Relaxed surfaces of Ti2MnRh (Fm-3m)

Miller indices refer to the conventional cell with roughly a = 6.1 Å. A slab's termination, or an adsorbate's site, needn't be the most stable one. Unless it was free, the lattice is the bulk crystal's, which may come from another functional.

A (110) slab (7 Mn, 7 Rh and 14 Ti atoms), relaxed in r2SCAN:
28
Lattice="4.2761 0 0 0 6.0473 0 0 0 27.5283" pbc="T T F"
Ti 2.138 1.49 7.351
Ti 2.138 4.557 7.351
Rh 0 3.024 7.465
Mn 0 0 7.555
Rh 2.138 0 9.513
Ti 0 1.505 9.471
Mn 2.138 3.024 9.49
Ti 0 4.542 9.471
Ti 2.138 1.518 11.627
Rh 0 3.024 11.635
Ti 2.138 4.529 11.627
Mn 0 0 11.655
Rh 2.138 0 13.764
Ti 0 1.507 13.764
Mn 2.138 3.024 13.764
Ti 0 4.54 13.764
Mn 0 0 15.874
Ti 2.138 1.518 15.901
Rh 0 3.024 15.893
Ti 2.138 4.529 15.901
Rh 2.138 0 18.016
Mn 2.138 3.024 18.039
Ti 0 1.505 18.057
Ti 0 4.542 18.057
Mn 0 0 19.973
Rh 0 3.024 20.063
Ti 2.138 1.49 20.177
Ti 2.138 4.557 20.177

A (111) slab (4 Mn, 4 Rh and 8 Ti atoms), relaxed in r2SCAN with the first 6 atoms held:
16
Lattice="4.2761 0 0 -2.1381 3.7032 0 0 0 27.7928" pbc="T T F"
Rh 2.138 1.234 11.714
Ti 0 0 12.587
Mn 0 2.469 13.46
Ti 2.138 1.234 14.333
Rh 0 0 15.206
Ti 0 2.469 16.079
Ti 0 0 7.502
Rh 0 2.469 8.318
Ti 2.138 1.234 9.059
Mn 0 0 9.923
Ti 0 2.469 10.841
Mn 2.138 1.234 16.939
Ti 0 0 17.868
Rh 0 2.469 18.718
Ti 2.138 1.234 19.432
Mn 0 0 20.09

A (331) slab (16 Mn, 16 Rh and 32 Ti atoms), relaxed in r2SCAN:
64
Lattice="8.5522 0 0 2.1381 9.3196 0 0 0 25.7988" pbc="T T F"
Rh 4.276 2.733 7.609
Ti 1.962 1.546 7.837
Ti 6.591 1.549 7.842
Mn 4.278 0.057 8.267
Mn 8.55 0.07 8.29
Ti 4.286 7.907 8.385
Ti 8.545 7.875 8.394
Rh 2.138 6.382 8.829
Rh 6.417 6.373 8.818
Ti 8.554 4.783 8.968
Ti 4.274 4.897 9.005
Mn 2.108 3.394 9.491
Mn 6.444 3.395 9.49
Ti 4.275 1.929 9.833
Ti 8.554 1.996 9.781
Rh 2.137 0.493 10.18
Rh 6.416 0.489 10.179
Ti 6.415 8.329 10.438
Ti 2.138 8.34 10.461
Mn 4.276 6.877 10.801
Mn 8.553 6.861 10.794
Ti 2.126 5.396 11.113
Ti 6.426 5.395 11.109
Rh 4.276 3.959 11.479
Rh 8.551 3.951 11.494
Ti 2.132 2.472 11.879
Ti 6.42 2.473 11.871
Mn 4.278 0.982 12.25
Mn 8.551 0.985 12.245
Ti 4.278 8.823 12.587
Ti 8.55 8.822 12.581
Rh 2.136 7.361 12.9
Rh 6.417 7.354 12.898
Ti 4.274 5.892 13.212
Ti 8.554 5.894 13.218
Mn 2.136 4.413 13.549
Mn 6.415 4.41 13.554
Ti 4.282 2.923 13.92
Ti 8.547 2.922 13.928
Rh 2.138 1.437 14.32
Rh 6.415 1.445 14.305
Ti 4.288 0 14.686
Ti 8.541 0.001 14.69
Mn 4.276 7.838 14.998
Mn 8.551 7.854 15.005
Ti 6.415 6.375 15.338
Ti 2.137 6.386 15.361
Rh 4.277 4.903 15.618
Rh 8.551 4.906 15.62
Ti 6.413 3.4 16.017
Ti 2.139 3.466 15.966
Mn 4.306 2.001 16.308
Mn 8.522 2.001 16.309
Ti 2.14 0.498 16.794
Ti 6.412 0.613 16.831
Rh 2.135 8.342 16.981
Rh 6.414 8.333 16.969
Ti 4.266 6.808 17.414
Ti 8.559 6.84 17.405
Mn 2.136 5.339 17.532
Mn 6.416 5.326 17.509
Ti 4.453 3.85 17.962
Ti 8.376 3.847 17.957
Rh 2.139 2.662 18.19

A (211) slab (9 Mn, 9 Rh and 18 Ti atoms), relaxed in r2SCAN:
36
Lattice="4.2761 0 0 0 10.4743 0 0 0 24.5752" pbc="T T F"
Ti 2.138 8.015 7.432
Ti 2.138 2.647 7.459
Rh 2.138 5.26 7.545
Mn 2.138 10.393 7.654
Rh 0 1.828 8.547
Ti 0 4.443 8.527
Ti 0 9.643 8.549
Mn 0 7.095 8.631
Ti 2.138 0.826 9.797
Mn 2.138 3.465 9.757
Ti 2.138 6.155 9.805
Rh 2.138 8.727 9.885
Ti 0 2.585 11.018
Rh 0 5.229 11.008
Ti 0 7.875 11.056
Mn 0 10.466 11.108
Ti 2.138 4.346 12.246
Rh 2.138 1.746 12.288
Mn 2.138 6.983 12.288
Ti 2.138 9.62 12.33
Mn 0 3.5 13.467
Ti 0 6.091 13.519
Ti 0 0.906 13.557
Rh 0 8.737 13.568
Rh 2.138 5.239 14.691
Mn 2.138 0.027 14.818
Ti 2.138 2.666 14.779
Ti 2.138 7.81 14.77
Mn 0 6.871 15.945
Rh 0 1.663 16.028
Ti 0 4.323 16.026
Ti 0 9.523 16.049
Mn 2.138 3.572 16.922
Rh 2.138 8.705 17.03
Ti 2.138 0.844 17.116
Ti 2.138 5.951 17.143

A (311) slab (7 Mn, 7 Rh and 14 Ti atoms), relaxed in r2SCAN with the first 10 atoms held:
28
Lattice="4.2761 0 0 -2.1381 7.0911 0 0 0 27.0075" pbc="T T F"
Ti 0 6.446 11.453
Mn 0 3.868 11.908
Ti 0 1.289 12.364
Rh 2.138 5.802 12.82
Ti 2.138 3.223 13.276
Mn 2.138 0.645 13.732
Ti 0 5.157 14.188
Rh 0 2.579 14.643
Ti 0 0 15.099
Mn 2.138 4.513 15.555
Rh 0 1.278 7.57
Ti 2.138 5.81 7.911
Mn 2.138 3.364 8.482
Ti 2.138 0.738 8.686
Rh 0 5.242 9.158
Ti 0 2.67 9.609
Mn 2.138 7.084 10.063
Ti 2.138 4.495 10.527
Rh 2.138 1.918 11.007
Ti 2.138 1.968 16.027
Rh 0 6.463 16.443
Ti 0 3.932 16.952
Mn 0 1.295 17.435
Ti 2.138 5.735 17.969
Rh 2.138 3.104 18.329
Ti 2.138 0.467 18.69
Mn 0 5.116 18.939
Ti 0 2.491 19.45

A (210) slab (8 Mn, 8 Rh and 16 Ti atoms), relaxed in r2SCAN with the first 12 atoms held:
32
Lattice="6.0473 0 0 -3.0237 6.7611 0 0 0 24.8417" pbc="T T F"
Ti -1.512 3.381 10.731
Ti 1.512 3.381 10.731
Mn 0 1.352 11.407
Rh 3.024 1.352 11.407
Ti -1.512 6.085 12.083
Ti 1.512 6.085 12.083
Rh 0 4.057 12.759
Mn 3.024 4.057 12.759
Ti 1.512 2.028 13.435
Ti 4.535 2.028 13.435
Rh 0 0 14.111
Mn 3.024 0 14.111
Rh 0 6.684 7.561
Mn 3.024 6.617 7.654
Ti -1.571 4.737 8.046
Ti 1.571 4.737 8.046
Rh 0 2.791 8.757
Mn 3.024 2.871 8.811
Ti 1.482 0.71 9.33
Ti 4.565 0.71 9.33
Mn 0 5.423 10.089
Rh 3.024 5.42 10.118
Ti -1.521 4.719 14.744
Ti 1.521 4.719 14.744
Rh 3.024 2.642 15.481
Mn 0 2.665 15.514
Ti 1.497 0.61 16.191
Ti 4.55 0.61 16.191
Mn 3.024 5.236 16.654
Rh 0 5.369 16.695
Ti -1.531 3.545 17.373
Ti 1.531 3.545 17.373

A (221) slab (22 Mn, 22 Rh and 44 Ti atoms), relaxed in r2SCAN with the first 36 atoms held:
88
Lattice="8.5522 0 0 0 12.8283 0 0 0 25.7868" pbc="T T F"
Ti 2.138 5.701 10.878
Ti 6.414 5.701 10.878
Ti 0 12.116 10.878
Ti 4.276 12.116 10.878
Rh 0 4.276 11.382
Rh 4.276 4.276 11.382
Mn 2.138 10.69 11.382
Mn 6.414 10.69 11.382
Ti 2.138 2.851 11.885
Ti 6.414 2.851 11.885
Ti 0 9.265 11.885
Ti 4.276 9.265 11.885
Mn 0 1.425 12.389
Mn 4.276 1.425 12.389
Rh 2.138 7.84 12.389
Rh 6.414 7.84 12.389
Ti 2.138 0 12.893
Ti 6.414 0 12.893
Ti 0 6.414 12.893
Ti 4.276 6.414 12.893
Mn 2.138 4.989 13.397
Mn 6.414 4.989 13.397
Rh 0 11.403 13.397
Rh 4.276 11.403 13.397
Ti 0 3.563 13.901
Ti 4.276 3.563 13.901
Ti 2.138 9.978 13.901
Ti 6.414 9.978 13.901
Rh 2.138 2.138 14.405
Rh 6.414 2.138 14.405
Mn 0 8.552 14.405
Mn 4.276 8.552 14.405
Ti 0 0.713 14.909
Ti 4.276 0.713 14.909
Ti 2.138 7.127 14.909
Ti 6.414 7.127 14.909
Rh 4.279 2.661 7.617
Mn 2.611 8.918 7.594
Ti 4.202 7.873 7.804
Ti 1.967 1.507 7.981
Ti 6.585 1.463 7.98
Ti 8.542 7.761 8.041
Rh 2.092 6.371 8.497
Rh 6.434 6.377 8.509
Mn 4.29 0.043 8.569
Mn 8.537 0.048 8.591
Ti 0.005 4.808 8.788
Ti 4.264 4.937 8.822
Ti 6.401 11.407 8.831
Ti 2.121 11.434 8.879
Mn 2.114 3.516 9.439
Mn 6.439 3.51 9.439
Rh 8.545 9.932 9.401
Rh 4.302 9.994 9.393
Ti 6.38 8.544 9.833
Ti 4.281 2.097 9.912
Ti 8.546 2.154 9.856
Ti 2.184 8.537 9.865
Mn 8.542 7.104 10.343
Rh 2.135 0.712 10.412
Rh 6.416 0.701 10.411
Mn 4.279 7.104 10.405
Rh 0.001 5.715 15.372
Rh 4.273 5.7 15.378
Mn 2.132 12.139 15.443
Mn 6.418 12.139 15.381
Ti 2.133 4.261 15.932
Ti 6.418 4.316 15.874
Ti 4.324 10.704 15.923
Ti 8.519 10.699 15.952
Mn 0.025 2.908 16.347
Mn 4.253 2.894 16.348
Rh 6.442 9.248 16.394
Rh 2.131 9.312 16.386
Ti 4.257 7.809 16.911
Ti 6.401 1.475 16.964
Ti 2.149 1.607 16.999
Ti 8.54 7.835 16.952
Mn 2.124 6.365 17.196
Mn 6.427 6.372 17.215
Rh 0.024 0.037 17.275
Rh 4.232 0.043 17.292
Ti 2.132 11.483 17.746
Ti 0.167 4.942 17.807
Ti 4.104 4.916 17.807
Ti 6.342 11.37 17.983
Rh 6.409 3.752 18.169
Mn 4.753 10.322 18.195
